Relaxed structures: amorphous Si75Ge25 oxide

A learned potential made each cell by melting and quenching, and DFT then relaxed it at 0 K.

A cell of the glass, with its volume free (Ge8O66Si25), relaxed in r2SCAN+rVV10:
99
Lattice="11.3831 0 0 0 11.3831 0 0 0 11.3831" pbc="T T T"
Si 2.611 0.54 0.041
Si 5.423 1.471 0.188
O 3.187 10.412 0.181
O 3.828 1.525 0.34
O 2.596 7.855 0.265
Si 0.612 5.015 0.441
O 5.109 8.479 0.489
Ge 9.814 9.169 0.665
O 5.86 5.679 0.811
O 9.632 10.898 0.83
Si 3.581 9.006 0.854
O 1.45 0.946 1.104
Si 5.655 4.114 1.076
O 11.367 6.305 1.183
O 0.002 8.853 1.413
O 6.102 0.836 1.529
O 8.513 8.324 1.487
O 0.658 3.865 1.58
O 4.186 3.851 1.657
O 6.751 3.731 2.179
Si 0.132 7.481 2.293
O 9.267 3.5 2.458
O 3.403 9.243 2.453
O 8.189 5.927 2.613
Si 1.461 1.305 2.699
Ge 10.936 3.532 2.904
Si 8.649 7.448 2.855
Si 7.998 4.373 2.958
Si 5.919 0.381 3.079
O 2.564 2.409 3.124
Si 3.495 3.716 3.097
O 0.036 1.885 3.245
O 4.338 0.154 3.334
O 2.661 5.079 3.285
O 1.406 7.337 3.278
O 10.213 7.463 3.254
O 6.655 10.36 3.423
O 1.776 11.266 3.417
Si 3.165 10.443 3.546
O 7.769 8.076 4.032
O 6.501 1.49 4.102
O 10.894 4.844 4.08
Si 2.306 6.336 4.215
O 4.602 3.649 4.268
O 7.527 4.144 4.5
Si 6.962 9.326 4.636
Ge 6.155 3.065 4.767
O 3.631 7.055 4.782
O 3.154 9.832 5.036
O 5.687 8.755 5.427
Si 11.273 5.51 5.529
O 1.485 5.757 5.489
Ge 4.012 8.478 5.715
O 10.9 9.875 5.708
O 10.646 7.009 5.842
O 7.855 10.056 5.764
O 10.668 1.753 6.135
O 5.98 2.977 6.491
Si 11.182 8.427 6.47
Ge 10.781 0.044 6.615
O 10.875 4.405 6.631
O 1.394 8.277 6.709
O 8.561 3.187 6.843
Si 10.146 3.017 7.046
Si 7.984 10.325 7.342
O 3.772 8.384 7.451
O 9.305 11.263 7.514
O 0.848 0.179 7.571
Si 7.124 3.332 7.567
O 6.731 11.172 7.927
O 10.637 8.603 7.984
O 6.907 4.853 8.125
Si 2.258 8.373 8.081
O 8.107 8.973 8.228
O 10.377 2.843 8.652
O 9.203 6.581 8.7
O 7.052 2.279 8.778
Si 9.366 8.19 8.893
O 1.906 9.673 8.975
O 1.983 7.129 9.095
Si 1.12 11.085 9.088
Si 6.962 0.74 9.221
Ge 7.892 5.631 9.335
O 2.066 0.723 9.914
O 11.097 11.026 9.901
O 8.307 0.25 9.957
Si 9.997 3.45 10.117
O 4.234 6.444 10.101
O 7.034 6.943 10.142
O 8.585 4.268 10.205
O 5.763 0.57 10.281
O 9.681 8.59 10.415
Si 2.682 6.699 10.493
O 11.105 4.51 10.59
Ge 9.817 0.468 10.763
O 10.01 2.162 11.118
Ge 5.571 6.971 11.081
O 2.038 5.382 11.162
O 5.884 3.013 11.291

A cell of the glass, with its volume free (Ge9O68Si25), relaxed in r2SCAN+rVV10:
102
Lattice="11.6499 0 0 0 11.6499 0 0 0 11.6499" pbc="T T T"
Ge 0.664 2.247 0.126
Si 4.365 2.088 0.184
Si 9.379 2.116 0.18
O 0.791 6.516 0.309
O 2.542 10.251 0.341
Ge 6.463 9.303 0.53
O 9.122 3.67 0.636
O 5.568 1.137 0.734
O 8.217 1.186 0.798
O 10.79 1.744 0.846
O 3.768 2.968 1.413
O 5.036 9.705 1.429
O 1.542 1.666 1.503
O 3.011 7.667 1.563
Ge 3.346 9.369 1.595
O 7.7 8.92 1.696
Ge 1.476 6.871 1.868
Ge 9.655 4.133 2.232
O 9.491 5.877 2.289
Si 2.717 2.236 2.453
O 11.336 3.794 2.565
O 1.769 5.413 2.748
O 0.526 7.858 2.955
O 3.557 1.014 3.087
O 2.792 10.086 3.075
Si 7.621 9.098 3.296
O 8.646 3.341 3.414
Si 0.899 4.29 3.527
O 6.946 5.83 3.482
O 2.021 3.107 3.635
Ge 8.608 6.401 3.7
O 6.154 8.617 3.786
O 7.866 10.602 3.84
O 8.75 8.117 3.927
Si 3.467 11.298 3.931
O 4.909 10.777 4.415
Si 0.713 8.032 4.579
O 7.496 1.445 4.779
O 0.564 9.633 4.824
Si 8.179 2.929 4.909
Si 8.22 0.011 4.994
O 0.255 4.761 4.954
Ge 6.174 5.466 5.019
Si 5.281 9.296 4.958
O 9.818 0.231 5.071
O 9.323 5.537 5.063
O 4.408 5.662 5.104
O 2.01 7.135 5.059
O 2.617 11.544 5.26
O 11.175 7.288 5.396
O 4.083 8.337 5.398
O 6.976 3.931 5.47
Si 10.814 5.741 5.702
Si 3.467 6.883 5.741
Ge 1.067 11.014 5.779
O 0.348 0.981 5.869
O 9.541 2.666 5.871
O 6.633 6.924 5.896
Si 10.413 1.274 6.176
O 6.083 9.508 6.302
O 7.971 11.175 6.522
O 10.693 5.511 7.294
O 3.304 6.538 7.336
Si 7.246 9.973 7.274
O 1.238 10.2 7.309
Si 7.191 7.26 7.369
O 8.133 8.601 7.447
O 10.3 0.902 7.777
O 7.814 5.834 7.763
O 3.892 10.473 7.823
Si 2.421 9.98 8.369
O 5.065 1.166 8.48
O 11.327 3.338 8.476
O 6.038 7.584 8.459
O 6.573 3.476 8.577
O 6.509 10.547 8.586
Si 10.502 4.716 8.691
Si 5.033 11.19 8.743
Si 7.503 4.771 8.943
Si 2.962 6.891 8.904
O 2.463 8.44 8.88
Ge 10.865 1.803 9.168
O 9.012 4.295 9.194
Si 5.854 2.276 9.393
O 1.899 5.871 9.578
O 2.062 10.96 9.603
O 4.212 6.718 9.933
Si 5.801 6.97 9.944
O 11.071 5.541 9.958
O 6.697 5.61 10.087
O 0.584 1.404 10.21
O 6.941 1.384 10.189
O 9.491 1.901 10.234
O 4.57 10.865 10.284
O 4.886 2.935 10.545
Si 0.834 5.437 10.738
Si 3.063 11.228 10.829
O 6.249 7.98 11.104
O 3.165 1.135 11.254
O 1.05 3.935 11.368
O 7.082 10.722 11.423
Si 6.929 0.655 11.635

A cell of the glass, with its volume free (Ge8O66Si25), relaxed in r2SCAN+rVV10:
99
Lattice="11.5839 0 0 0 11.5839 0 0 0 11.5839" pbc="T T T"
O 6.92 6.189 0.101
O 10.712 5.43 0.235
O 0.932 9.183 0.264
O 8.04 1.807 0.376
Si 9.114 3.011 0.422
O 1.888 5.417 0.534
O 0.547 0.51 0.691
Si 6.811 0.817 0.733
O 3.704 3.309 0.737
O 9.908 9.329 0.709
O 10.497 2.499 1.115
O 8.55 4.255 1.262
Ge 0.407 5.797 1.309
O 6.038 4.22 1.439
Si 7.28 5.243 1.379
Si 11.374 8.922 1.363
O 7.324 10.973 1.394
O 5.684 1.608 1.606
Si 4.972 3.069 1.736
Si 11.055 1.112 1.764
O 0.018 7.394 1.837
Ge 8.897 10.318 1.794
O 9.739 0.229 2.054
O 7.573 6.172 2.64
O 0.568 4.882 2.784
O 11.449 9.766 2.78
O 0.183 1.254 3.218
O 4.437 3.338 3.234
O 8.967 9.302 3.249
O 3.191 5.632 3.865
Si 10.426 9.354 4.022
Ge 1.628 4.947 4.144
O 5.858 5.503 4.103
O 10.795 3.332 4.227
Si 4.536 4.672 4.17
Si 7.565 5.754 4.25
O 9.378 5.962 4.179
Si 11.159 1.812 4.62
O 11.322 8.165 4.682
O 1.847 3.468 4.975
O 7.82 4.206 4.996
Ge 10.303 4.795 4.986
O 9.782 1.153 5.13
O 0.389 5.662 5.33
O 10.063 10.232 5.331
O 7.434 6.873 5.475
O 4.315 4.104 5.647
O 0.586 1.537 5.878
Si 9.331 11.487 6.039
O 7.7 0.037 6.108
Ge 0.137 7.301 6.106
O 5.702 1.885 6.203
Si 1.737 2.576 6.331
Si 8.294 3.956 6.546
O 3.18 1.908 6.608
Si 4.496 2.86 6.633
O 9.904 4.243 6.601
Si 7 1.268 6.924
O 1.658 7.626 6.861
Si 7.01 6.528 6.986
O 8.064 2.47 7.089
O 5.395 6.356 7.105
O 10.366 7.013 7.109
O 7.578 5.067 7.464
O 9.825 11.44 7.588
O 1.407 3.415 7.669
O 4.656 3.73 8
O 7.726 7.622 7.992
Si 4.679 5.357 8.188
Si 2.497 7.478 8.258
O 3.759 8.486 8.321
O 6.566 0.823 8.398
O 3.152 5.983 8.366
Ge 9.398 7.471 8.502
O 10.103 8.972 9.071
Ge 9.532 10.635 9.111
O 5.346 10.252 9.182
Si 1.247 3.452 9.284
O 0.095 4.562 9.515
O 5.67 5.49 9.457
O 1.516 7.989 9.486
Si 6.492 11.3 9.549
O 9.546 6.167 9.628
Si 4.485 9.015 9.682
O 7.895 10.503 9.654
O 0.832 1.969 9.799
O 1.223 10.72 9.769
O 2.578 3.928 10.089
O 10.26 0.11 10.288
Si 10.34 4.945 10.319
O 5.396 7.915 10.43
Ge 0.372 0.47 10.527
O 9.437 3.597 10.512
Si 1.718 9.318 10.454
O 3.309 9.442 10.722
Si 5.576 6.351 10.805
O 6.091 0.421 10.932
Si 3.11 4.578 11.487
O 4.227 5.753 11.471

A cell of the glass, with its volume free (Ge8O66Si25), relaxed in r2SCAN+rVV10:
99
Lattice="11.7507 0 0 0 11.7507 0 0 0 11.7507" pbc="T T T"
O 11.685 8.592 0.142
O 3.867 9.954 0.062
O 0.288 5.851 0.285
O 6.674 7.854 0.446
O 9.157 8.496 0.607
O 0.915 3.424 1.024
Si 5.671 6.73 1.011
Si 10.57 8.835 1.296
O 4.359 7.608 1.36
O 5.356 0.789 1.541
O 0.942 0.866 1.497
Si 4.17 9.202 1.452
Ge 4.734 2.414 1.551
O 10.733 10.378 1.759
Si 1.487 2.319 2.052
O 3.098 2.453 2.17
O 5.418 9.984 2.185
O 6.271 6.05 2.357
O 2.864 9.377 2.39
O 5.956 3.242 2.472
O 10.739 7.785 2.506
Ge 0.002 11.544 2.529
Si 5.314 11.497 2.785
Ge 6.518 4.638 3.342
O 3.817 11.627 3.439
O 0.856 2.54 3.532
O 10.731 0.693 3.607
Si 2.717 10.432 3.587
O 1.191 10.914 3.63
O 8.214 4.524 3.734
O 6.476 0.062 3.879
Ge 10.611 7.2 4.12
O 10.701 5.463 4.158
Si 11.384 1.944 4.428
O 10.164 2.969 4.575
Si 9.534 4.441 4.682
O 5.614 4.644 4.831
O 9.064 7.431 4.909
O 0.062 8.108 5.01
O 3.012 9.774 5.038
Ge 6.52 0.482 5.575
O 5.987 2.131 5.689
O 0.247 1.521 5.869
O 7.356 8.938 5.965
Si 5.715 3.675 6.132
O 9.204 4.645 6.254
Si 8.782 8.257 6.278
O 0.554 10.448 6.324
O 8.07 0.454 6.384
Si 11.552 9.014 6.351
Ge 2.297 10.515 6.43
O 5.61 10.942 6.366
O 9.973 9.346 6.471
O 4.332 3.705 6.928
Si 6.199 9.52 6.916
O 2.937 0.279 6.985
O 5.011 8.424 7.046
O 6.807 4.286 7.149
Si 8.366 4.144 7.548
Ge 11.606 1.523 7.568
O 8.823 7.357 7.619
O 0.352 8.136 7.582
O 2.661 9.484 7.745
Si 8.636 0.978 7.83
O 10.201 0.563 7.915
O 8.539 2.584 7.937
O 2.89 6.994 7.9
O 11.281 3.2 7.989
O 2.103 3.674 8.039
O 0.525 5.65 8.026
Si 3.758 8.364 8.065
Si 3.652 3.437 8.347
Si 1.293 7.044 8.297
O 6.911 9.713 8.346
Si 2.707 0.667 8.569
Si 0.684 4.151 8.593
O 1.112 0.996 8.662
O 8.73 5.089 8.818
O 3.728 1.893 8.85
O 7.839 0.292 9.074
Si 9.028 6.669 9.074
O 4.266 4.395 9.501
O 4.266 8.828 9.542
Si 7.03 10.736 9.586
O 3.016 11.277 9.677
O 10.469 6.863 9.787
O 1.393 7.354 9.892
O 8.015 7.359 10.121
O 5.544 11.118 10.085
O 0.678 4.061 10.204
Si 4.156 10.294 10.273
O 7.751 9.924 10.782
Ge 0.013 7.165 10.921
Si 4.25 4.504 11.115
Si 7.913 8.413 11.345
O 2.761 4.894 11.622
O 5.292 5.619 11.648
O 4.682 3.044 11.686
Si 1.178 4.547 11.663

A cell of the glass, with its volume free (Ge9O68Si25), relaxed in r2SCAN+rVV10:
102
Lattice="11.3986 0 0 0 11.3986 0 0 0 11.3986" pbc="T T T"
Si 10.881 11.207 0.115
O 5.952 0.64 0.259
Si 6.134 6.751 0.296
O 10.227 9.695 0.381
Ge 9.064 6.076 0.559
O 9.224 2.775 0.652
Si 7.238 11.125 0.738
Si 11.2 8.439 0.828
O 6.098 5.249 0.952
O 10.378 7.087 1.042
O 3.239 0.266 1.175
O 4.22 2.85 1.281
O 5.476 7.808 1.332
Ge 4.737 1.162 1.389
O 10.85 0.389 1.639
O 8.166 0.712 1.635
O 6.915 9.936 1.763
Si 8.525 2.239 2.035
O 8.51 5.305 2.026
O 7.14 3.109 2.21
Si 6.989 4.724 2.22
O 0.412 9.011 2.215
Si 6.122 8.754 2.465
Si 3.598 3.605 2.562
O 3.266 5.247 2.646
Ge 10.988 10.453 2.819
O 5.322 0.632 2.924
O 2.066 3.317 3.205
O 7.09 7.829 3.362
O 9.302 2.383 3.502
O 5.022 9.437 3.451
O 9.414 10.021 3.488
O 6.332 5.326 3.575
O 4.681 3.186 3.727
Si 2.15 4.865 3.85
Si 4.816 10.935 3.989
O 0.642 11.031 4.044
O 0.873 5.757 4.274
Si 6.702 6.666 4.425
O 3.287 11.154 4.576
Si 8.956 10.406 5.008
O 8.441 0.545 5.074
Si 9.392 1.869 5.083
O 8.029 6.27 5.232
O 2.973 4.738 5.255
O 5.473 7.184 5.349
O 5.461 0.038 5.443
Ge 4.18 3.494 5.363
O 10.92 1.426 5.53
O 7.879 9.404 5.639
Si 0.139 11.304 5.556
O 0.804 8.16 5.781
Si 3.931 0.453 5.929
Ge 0.608 6.428 5.904
O 10.288 10.333 5.942
O 3.511 2.014 5.997
O 8.924 2.849 6.31
O 3.483 8.694 6.405
O 5.357 3.999 6.52
O 10.444 5.936 6.473
O 1.331 10.827 6.541
Si 4.884 7.912 6.685
Ge 8.763 6.232 6.788
Ge 1.84 9.152 6.809
O 1.707 5.863 7.143
Si 7.58 9.083 7.211
O 5.972 8.953 7.296
O 3.63 11.332 7.424
O 8.301 7.679 7.63
O 8.17 4.913 7.747
Si 8.376 3.3 7.792
O 4.713 6.737 7.758
O 6.967 2.566 8.135
Ge 5.416 3.325 8.148
O 8.183 10.248 8.169
O 1.497 8.892 8.504
Si 3.224 0.949 8.618
O 1.706 1.617 8.587
O 4.287 2.154 8.707
Si 1.559 5.692 8.749
O 9.219 2.963 9.14
O 1.39 4.148 9.155
Si 4.509 6.104 9.21
O 0.297 6.63 9.169
O 5.16 4.621 9.264
O 10.288 8.916 9.28
O 2.917 6.148 9.5
Si 0.362 8.235 9.463
Ge 9.094 10.194 9.663
Si 1.283 2.677 9.778
O 3.332 0.039 9.952
O 10.03 0.228 10.186
O 5.276 6.92 10.357
O 11.258 2.661 10.53
Si 9.79 3.328 10.624
O 9.68 4.954 10.767
O 7.777 10.375 10.808
O 2.233 2.156 11.005
O 0.861 8.313 11.016
O 1.037 11.153 11.119
Si 2.437 0.538 11.205
O 7.722 7.048 11.367

A cell of the glass, with its volume free (Ge8O66Si25), relaxed in r2SCAN+rVV10:
99
Lattice="11.1062 0 0 0 11.1062 0 0 0 11.1062" pbc="T T T"
O 4.624 2.426 0.104
O 6.526 0.595 0.203
Ge 6.729 7.336 0.27
O 3.99 10.55 0.255
O 0.442 9.007 0.443
Si 6.132 2.126 0.6
Si 8.679 3.533 0.636
Si 3.151 2.79 0.689
Ge 5.686 10.251 0.659
Si 0.509 7.435 0.792
O 2.047 6.856 0.882
O 3.224 4.376 0.974
Si 0.542 10.492 1.056
O 8.28 7.255 1.169
O 9.451 2.289 1.337
O 6.137 6.17 1.485
O 8.36 4.603 1.804
Si 2.634 5.628 1.78
O 2.891 1.897 2.041
O 1.883 10.579 1.968
O 10.415 10.96 1.979
Si 7.672 6.026 2.127
O 6.211 2.326 2.203
O 6.345 9.738 2.196
O 10.93 7.307 2.272
Si 9.587 1.147 2.486
O 1.36 5.021 2.612
O 8.13 0.544 2.815
O 3.737 6.235 2.814
Si 2.6 0.553 2.932
Si 7.369 10.325 3.317
Ge 0.473 6.231 3.483
O 3.932 11.034 3.645
Si 6.237 2.87 3.719
O 5.766 4.412 3.694
O 7.806 6.212 3.714
O 10.318 1.755 3.809
O 8.503 9.251 3.753
O 1.628 0.825 4.191
Ge 4.373 5.345 4.166
O 10.287 5.444 4.29
O 7.722 2.737 4.413
O 5.194 1.971 4.565
O 3.139 4.19 4.571
O 1.57 7.094 4.558
O 6.407 10.707 4.556
Si 5.011 0.379 4.785
Si 0.4 1.579 4.897
Si 8.881 5.961 4.906
Si 9.26 8.923 5.146
O 10.886 9.123 5.144
O 0.974 2.995 5.428
O 4.781 6.362 5.511
O 9.002 7.405 5.596
Si 2.344 3.709 5.882
Ge 0.916 8.02 5.899
O 8.567 4.871 6.037
Ge 8.006 3.24 6.084
O 10.971 0.816 6.228
O 8.614 9.892 6.23
O 4.68 0.158 6.358
O 6.36 3.476 6.593
O 3.359 2.785 6.756
O 1.927 4.966 6.78
O 2.168 8.715 6.904
O 0.127 6.861 6.961
O 9.075 2.358 7.156
Ge 5.209 6.317 7.212
O 6.906 6.717 7.268
Ge 4.889 3.239 7.494
Si 10.226 1.262 7.607
Si 5.415 0.326 7.805
Si 1.049 5.816 7.806
Si 8.288 10.151 7.777
O 6.975 11.076 7.762
O 4.398 7.68 7.924
O 4.692 4.876 8.105
Si 2.855 8.032 8.246
O 9.51 11.085 8.32
O 5.239 1.824 8.433
Si 7.762 7.132 8.585
O 8.117 8.735 8.564
O 0.236 1.801 8.686
O 2.071 6.696 8.693
O 0.161 4.907 8.784
O 9.108 6.284 8.823
O 4.785 10.412 8.86
O 2.518 0.49 9.294
O 2.749 9.006 9.528
Si 10.147 5.513 9.791
O 6.803 6.627 9.802
Si 3.487 10.41 9.803
Si 1.271 1.356 9.865
O 9.55 4.246 10.593
O 1.972 2.577 10.688
O 10.814 6.578 10.798
O 6.013 8.82 10.849
O 0.512 0.414 10.922
O 7.283 3.054 11.049
